Relaxed surfaces of WCoB (Pnma)

Miller indices refer to the conventional cell with roughly a = 5.7 Å, b = 3.2 Å, c = 6.7 Å. A slab's termination, or an adsorbate's site, needn't be the most stable one. Unless it was free, the lattice is the bulk crystal's, which may come from another functional.

A (210) slab (16 B, 16 Co and 16 W atoms), relaxed in r2SCAN:
48
Lattice="6.5721 0 0 0 8.6153 0 0 0 22.3952" pbc="T T F"
B 0.822 0.343 7.472
B 2.464 4.651 7.472
W 2.091 2.405 7.726
W 1.195 6.713 7.726
Co 0.436 4.304 7.945
Co 2.85 8.612 7.945
Co 6.204 1.964 8.064
Co 3.654 6.272 8.064
B 4.178 1.544 8.384
W 4.429 3.855 8.436
B 5.68 5.852 8.384
W 5.429 8.163 8.436
B 0.81 2.843 9.533
B 2.476 7.15 9.533
W 1.14 0.507 9.757
W 2.146 4.815 9.757
Co 2.901 2.346 10.049
Co 0.385 6.654 10.049
Co 3.659 0.066 10.202
Co 6.199 4.373 10.202
W 5.408 1.921 10.524
W 4.45 6.229 10.524
B 4.117 3.901 10.73
B 5.741 8.209 10.73
B 2.455 0.949 11.666
B 0.831 5.256 11.666
W 1.164 2.929 11.871
W 2.122 7.237 11.871
Co 0.373 0.477 12.193
Co 2.913 4.784 12.193
Co 3.671 2.504 12.346
Co 6.187 6.812 12.346
W 4.426 0.035 12.638
W 5.432 4.343 12.638
B 5.762 2.007 12.862
B 4.096 6.315 12.862
W 2.143 0.995 13.959
B 2.394 3.306 14.011
W 1.143 5.303 13.959
B 0.892 7.613 14.011
Co 0.368 2.886 14.332
Co 2.918 7.194 14.332
Co 6.136 0.546 14.451
Co 3.722 4.854 14.451
W 4.481 2.445 14.67
W 5.377 6.753 14.67
B 4.108 0.199 14.923
B 5.75 4.507 14.923

A (210) slab with N added as an adsorbate (16 B, 16 Co, 1 N and 16 W atoms), relaxed in r2SCAN with the first 24 atoms held:
49
Lattice="6.5721 0 0 0 8.6153 0 0 0 22.3952" pbc="T T F"
B 0.822 0.343 6.222
B 2.464 4.651 6.222
W 2.091 2.405 6.476
W 1.195 6.713 6.476
Co 0.436 4.304 6.695
Co 2.85 8.612 6.695
Co 6.204 1.964 6.814
Co 3.654 6.272 6.814
B 4.178 1.544 7.134
B 5.68 5.852 7.134
W 4.429 3.855 7.186
W 5.429 8.163 7.186
B 0.81 2.843 8.283
B 2.476 7.15 8.283
W 1.14 0.507 8.507
W 2.146 4.815 8.507
Co 2.901 2.346 8.799
Co 0.385 6.654 8.799
Co 3.659 0.066 8.952
Co 6.199 4.373 8.952
W 5.408 1.921 9.274
W 4.45 6.229 9.274
B 4.117 3.901 9.48
B 5.741 8.209 9.48
B 2.451 0.941 10.43
B 0.836 5.258 10.411
W 1.157 2.918 10.604
W 2.124 7.248 10.628
Co 0.363 0.475 10.928
Co 2.92 4.769 10.951
Co 3.676 2.47 11.128
Co 6.193 6.813 11.099
W 4.426 0.026 11.396
W 5.438 4.339 11.371
B 5.751 2.004 11.615
B 4.105 6.31 11.592
B 2.389 3.356 12.611
W 1.143 5.312 12.701
W 2.119 1.012 12.786
B 0.896 7.63 12.753
Co 2.92 7.125 13.044
Co 0.349 2.902 13.064
Co 6.151 0.551 13.177
Co 3.748 4.829 13.199
W 5.391 6.733 13.413
W 4.495 2.52 13.501
B 5.779 4.52 13.677
B 4.148 0.043 13.839
N 3.376 1.144 14.379

A (210) slab with N added as an adsorbate (16 B, 16 Co, 1 N and 16 W atoms), relaxed in r2SCAN with the first 24 atoms held:
49
Lattice="6.5721 0 0 0 8.6153 0 0 0 22.3952" pbc="T T F"
B 0.822 0.343 6.222
B 2.464 4.651 6.222
W 2.091 2.405 6.476
W 1.195 6.713 6.476
Co 0.436 4.304 6.695
Co 2.85 8.612 6.695
Co 6.204 1.964 6.814
Co 3.654 6.272 6.814
B 4.178 1.544 7.134
B 5.68 5.852 7.134
W 4.429 3.855 7.186
W 5.429 8.163 7.186
B 0.81 2.843 8.283
B 2.476 7.15 8.283
W 1.14 0.507 8.507
W 2.146 4.815 8.507
Co 2.901 2.346 8.799
Co 0.385 6.654 8.799
Co 3.659 0.066 8.952
Co 6.199 4.373 8.952
W 5.408 1.921 9.274
W 4.45 6.229 9.274
B 4.117 3.901 9.48
B 5.741 8.209 9.48
B 2.46 0.949 10.416
B 0.827 5.258 10.406
W 1.16 2.927 10.613
W 2.127 7.239 10.607
Co 2.911 4.785 10.95
Co 0.373 0.467 10.951
Co 3.672 2.501 11.091
Co 6.19 6.806 11.099
W 4.431 0.033 11.403
W 5.428 4.331 11.375
B 5.762 1.994 11.633
B 4.117 6.323 11.603
W 2.17 1.014 12.713
B 2.39 3.321 12.722
W 1.13 5.287 12.694
B 0.837 7.639 12.65
Co 2.852 7.153 13.012
Co 0.369 2.894 13.073
Co 6.176 0.596 13.25
Co 3.728 4.869 13.205
W 4.46 2.537 13.426
W 5.378 6.745 13.488
B 5.752 4.493 13.677
B 3.957 0.201 13.841
N 5.1 8.365 14.567
